Relaxed surfaces of NaSb2Ta4 (I4/mmm)

Miller indices refer to the conventional cell with roughly a = 3.4 Å, c = 25.0 Å. A slab's termination, or an adsorbate's site, needn't be the most stable one. Unless it was free, the lattice is the bulk crystal's, which may come from another functional.

A (001) slab (2 Na, 4 Sb and 8 Ta atoms), relaxed in r2SCAN+rVV10:
14
Lattice="4.909 0 0 0 4.909 0 0 0 26.9832" pbc="T T F"
Na 0 0 7.674
Sb 2.455 0 9.677
Sb 0 2.455 9.675
Ta 0 0 11.24
Ta 2.455 2.455 11.243
Ta 2.455 0 12.712
Ta 0 2.455 12.709
Ta 0 0 14.274
Ta 2.455 2.455 14.272
Ta 2.455 0 15.74
Ta 0 2.455 15.743
Sb 0 0 17.309
Sb 2.455 2.455 17.306
Na 0 2.455 19.31

A (001) slab (1 Na, 2 Sb and 4 Ta atoms), relaxed in r2SCAN+rVV10 with the first 3 atoms held:
7
Lattice="3.4712 0 0 0 3.4712 0 0 0 24.7445" pbc="T T F"
Ta 0 0 11.242
Ta 1.736 1.736 12.712
Ta 0 0 14.271
Na 0 0 7.619
Sb 1.736 1.736 9.7
Ta 1.736 1.736 15.764
Sb 0 0 17.281

A (105) slab (4 Na, 8 Sb and 16 Ta atoms), relaxed in r2SCAN+rVV10 with the first 11 atoms held:
28
Lattice="3.4712 0 0 -1.7356 14.8765 0 0 0 27.3928" pbc="T T F"
Ta 1.736 5.722 11.484
Ta 0 3.515 12.036
Ta 1.736 1.237 12.537
Ta 1.736 13.907 13.089
Sb 0 11.633 13.593
Na 1.736 8.802 13.696
Sb 0 5.971 13.8
Ta 1.736 3.697 14.304
Ta 0 1.49 14.856
Ta 0 14.089 15.356
Ta 1.736 11.882 15.908
Ta 0 3.241 7.739
Sb 1.736 0.944 7.808
Na 1.736 13.217 8.001
Ta 0 5.378 9.355
Ta 1.736 3.171 9.811
Ta 0 0.967 10.249
Sb 0 7.936 10.564
Sb 0 13.597 10.732
Na 1.736 10.711 10.842
Sb 0 3.996 16.64
Na 1.736 6.821 16.662
Sb 0 9.654 16.817
Ta 1.736 1.801 17.197
Ta 1.736 14.432 17.574
Ta 0 12.226 18.025
Sb 0 1.762 19.556
Ta 0 14.343 19.66

A (2 1 11) slab (9 Na, 18 Sb and 36 Ta atoms), relaxed in r2SCAN+rVV10 with the first 26 atoms held:
63
Lattice="7.7619 0 0 2.3286 14.7953 0 0 0 27.5299" pbc="T T F"
Ta 6.21 4.07 11.516
Ta 3.881 2.421 11.731
Na 7.762 8.958 11.863
Ta 1.552 0.7 11.996
Ta 9.314 13.847 12.211
Sb 5.433 6.682 12.521
Sb 6.986 12.131 12.473
Ta 3.105 4.966 12.784
Ta 0.776 3.317 12.998
Na 4.657 9.854 13.131
Ta 6.21 1.596 13.264
Ta 6.21 14.743 13.478
Sb 3.881 13.026 13.741
Sb 2.329 7.578 13.789
Ta 7.762 5.862 14.051
Ta 5.433 4.213 14.266
Na 9.314 10.75 14.399
Ta 3.105 2.492 14.532
Ta 0.776 0.843 14.746
Sb 8.538 13.922 15.009
Sb 6.986 8.474 15.057
Ta 4.657 6.758 15.319
Ta 2.329 5.109 15.534
Na 6.21 11.646 15.667
Ta 7.762 3.388 15.799
Ta 5.433 1.739 16.014
Sb 2.656 2.142 7.081
Ta 7.799 1.328 7.937
Ta 7.753 14.628 8.206
Sb 7.01 3.939 8.588
Ta 4.708 2.286 8.956
Na 6.326 7.059 9.123
Ta 2.277 0.582 9.397
Sb 5.664 10.289 9.569
Ta 2.242 13.83 9.555
Ta 7.546 12.293 9.694
Sb 3.86 4.849 9.919
Ta 1.565 3.167 10.131
Na 3.233 8.113 10.382
Ta 6.999 1.577 10.517
Sb 2.318 11.205 10.613
Ta 6.993 14.67 10.82
Ta 4.652 12.852 10.922
Sb 8.562 5.751 11.214
Sb 3.102 0.02 16.297
Ta 1.531 7.713 16.622
Ta 6.979 5.941 16.719
Sb 3.836 9.386 16.895
Ta 4.657 4.243 17.048
Na 2.975 12.489 17.085
Ta 2.354 2.642 17.266
Sb 7.799 0.989 17.646
Ta 6.351 8.329 17.806
Ta 3.965 6.773 17.993
Sb 8.295 10.287 17.962
Ta 1.573 5.179 18.154
Na 7.661 13.568 18.3
Ta 6.924 3.535 18.596
Sb 4.573 1.955 19.013
Ta 6.283 5.98 19.385
Ta 3.723 4.596 19.641
Na 1.614 1.853 20.437
Sb 0.767 4.8 20.816

A (2 1 11) slab (13 Na, 26 Sb and 52 Ta atoms), relaxed in r2SCAN+rVV10 with the first 26 atoms held:
91
Lattice="7.7619 0 0 2.3286 14.7953 0 0 0 32.6011" pbc="T T F"
Ta 7.762 5.862 14.051
Ta 5.433 4.213 14.266
Na 9.314 10.75 14.399
Ta 3.105 2.492 14.532
Ta 0.776 0.843 14.746
Sb 8.538 13.922 15.009
Sb 6.986 8.474 15.057
Ta 4.657 6.758 15.319
Ta 2.329 5.109 15.534
Na 6.21 11.646 15.667
Ta 7.762 3.388 15.799
Ta 5.433 1.739 16.014
Sb 3.105 0.023 16.276
Sb 3.881 9.37 16.325
Ta 1.552 7.653 16.587
Ta 6.986 6.004 16.802
Na 3.105 12.542 16.934
Ta 4.657 4.284 17.067
Ta 2.329 2.635 17.282
Sb 7.762 0.919 17.544
Sb 8.538 10.266 17.592
Ta 6.21 8.549 17.855
Ta 3.881 6.9 18.07
Na 7.762 13.438 18.202
Ta 1.552 5.18 18.335
Ta 6.986 3.531 18.55
Sb 2.658 2.039 7.128
Ta 7.807 1.254 8.007
Ta 7.758 14.538 8.289
Sb 7.013 3.876 8.575
Ta 4.716 2.218 8.989
Na 6.343 7.014 9.061
Ta 2.283 0.535 9.484
Sb 5.676 10.26 9.473
Ta 2.244 13.774 9.637
Ta 7.561 12.228 9.782
Sb 3.852 4.811 9.859
Ta 1.563 3.133 10.151
Na 3.244 8.048 10.251
Ta 6.995 1.545 10.571
Sb 2.364 11.137 10.629
Ta 7.004 14.631 10.908
Ta 4.689 12.809 10.955
Sb 8.567 5.76 11.191
Ta 6.217 4.124 11.438
Ta 3.879 2.432 11.745
Na 7.805 9.029 11.663
Ta 1.543 0.654 12.093
Ta 9.329 13.702 12.283
Sb 5.443 6.678 12.511
Sb 6.993 12.082 12.563
Ta 3.112 4.982 12.726
Na 4.621 9.83 12.855
Ta 0.783 3.325 12.988
Ta 6.209 1.597 13.288
Ta 6.188 14.691 13.569
Sb 3.874 12.933 13.745
Sb 2.326 7.57 13.767
Sb 4.653 1.822 18.835
Sb 5.433 11.252 18.868
Ta 3.118 9.493 19.035
Ta 8.547 7.795 19.317
Ta 6.213 6.069 19.61
Na 4.669 14.355 19.72
Ta 3.875 4.419 19.875
Sb 2.324 12.106 20.029
Sb 1.537 2.732 20.103
Ta 7.745 10.478 20.325
Ta 5.441 8.734 20.514
Na 6.928 0.358 20.922
Ta 3.111 6.971 20.855
Ta 8.546 5.294 21.199
Sb 6.21 3.602 21.389
Ta 2.312 9.56 21.705
Ta 4.596 11.339 21.662
Sb 6.897 13.037 21.945
Ta 7.768 7.865 22.075
Na 3.741 1.348 22.255
Ta 5.472 6.266 22.325
Sb 3.167 4.617 22.778
Ta 9.441 11.975 22.785
Ta 7.069 10.412 22.987
Ta 4.677 8.818 23.14
Sb 3.619 13.898 23.111
Na 0.668 2.391 23.421
Ta 2.262 7.188 23.643
Sb 7.683 5.604 24.098
Ta 1.623 9.656 24.377
Ta 6.823 8.253 24.647
Na 4.722 5.535 25.516
Sb 3.875 8.474 25.815
